Tetragonal Mg2CuGaSe4 from first principles

This crystal was derived from Mg2CuGaSe4 (I-42m; itself a constructed crystal) by rearranging the Mg and Ga atoms into a pattern of space group I-4.

HSE06: hybrid DFT (VASP), gave the structure
r2SCAN: meta-GGA DFT (VASP), relaxed for itself
LDA+U: plane-wave DFT (Quantum ESPRESSO; U = 5 eV on Cu 3d with ortho-atomic projectors), at the HSE06 geometry

Computing times, on virtual CPUs of a shared AMD EPYC server
Method | k-points | One run
HSE06 (VASP) | 2×2×2 | not given
r2SCAN (VASP) | 6×6×6 | not given
LDA+U (Quantum ESPRESSO) | 6×6×6 | 6.7 min on 4 CPUs
MS-B86bl (VASP) | 6×6×6 | not given
r2SCAN+D3(BJ) (GPAW) | 6×6×6 | not given
One run is the wall time to compute the 8-atom cell from scratch, at fixed geometry with those k-points, plus any analysis of its bands, orbitals and charges, which differs between methods. Semilocal runs correct the energies, forces and stresses of HSE06 (VASP) for a coarse k-mesh, and a single run's time leaves them out.

Optical values are for the mean permittivity over polarisations, from direct transitions, broadened by 0.1 eV or more, and lack excitons, local fields and phonons. They have a k-mesh of their own (10×10×10), which can leave them a few per cent off. For HSE06 they come from its own bands, often on a coarser mesh. The onset of absorption is not the band gap. In tests on known crystals, it was typically 23% too low in PBEsol and 8% too low in r2SCAN, but 9% too high with the hybrid HSE06. In tests on transparent crystals, the index at 589 nm was typically 11% too high in PBEsol and 6% too high in r2SCAN, and 3 or 4% off with the hybrid HSE06. The HSE06 k-mesh is coarse, which can put its gap about 0.1 eV off.

The crystal is tetragonal (I-4). Its primitive cell in extended XYZ format, in Å:
8
Lattice="-2.8924 2.8924 5.7788 2.8924 -2.8924 5.7788 2.8924 2.8924 -5.7788" pbc="T T T"
Mg 2.892 0 2.889
Mg 0 0 5.779
Ga 0 2.892 2.889
Cu 0 0 0
Se 4.317 1.332 -1.449
Se 1.332 1.467 1.449
Se -1.425 1.56 4.33
Se 1.56 1.425 7.228

Mg has 4 Se at 2.56 to 2.58 Å; Ga has 4 Se at 2.43 Å; Cu has 4 Se at 2.46 Å.

Property | HSE06 | r2SCAN | LDA+U
Band gap (eV) | 2.24 | 1.46 | 1.22
Formation energy (eV/atom) | −1.014 | −1.001 | n/a
Volume per atom (Å³) | 24.17 | 23.96 | n/a
Onset of strong absorption (10 per μm), in eV | 3.35 | 2.45 | n/a
Reflectance at 589 nm (%) | 18.3 | 22.2 | n/a
Refractive index at 589 nm | 2.49 | 2.77 | n/a

In HSE06 the gap is direct; the valence edge is mainly Se p and Cu d; the conduction edge is mainly Se s and Ga s. The hybrid DD-r2SCANH in the program VASP has no result, as it needs a permittivity, and no sound one was reached.

At 0 K, the machine-learned potential MACE-MPA-0+D3(BJ) finds no imaginary vibration in a supercell of 64 atoms.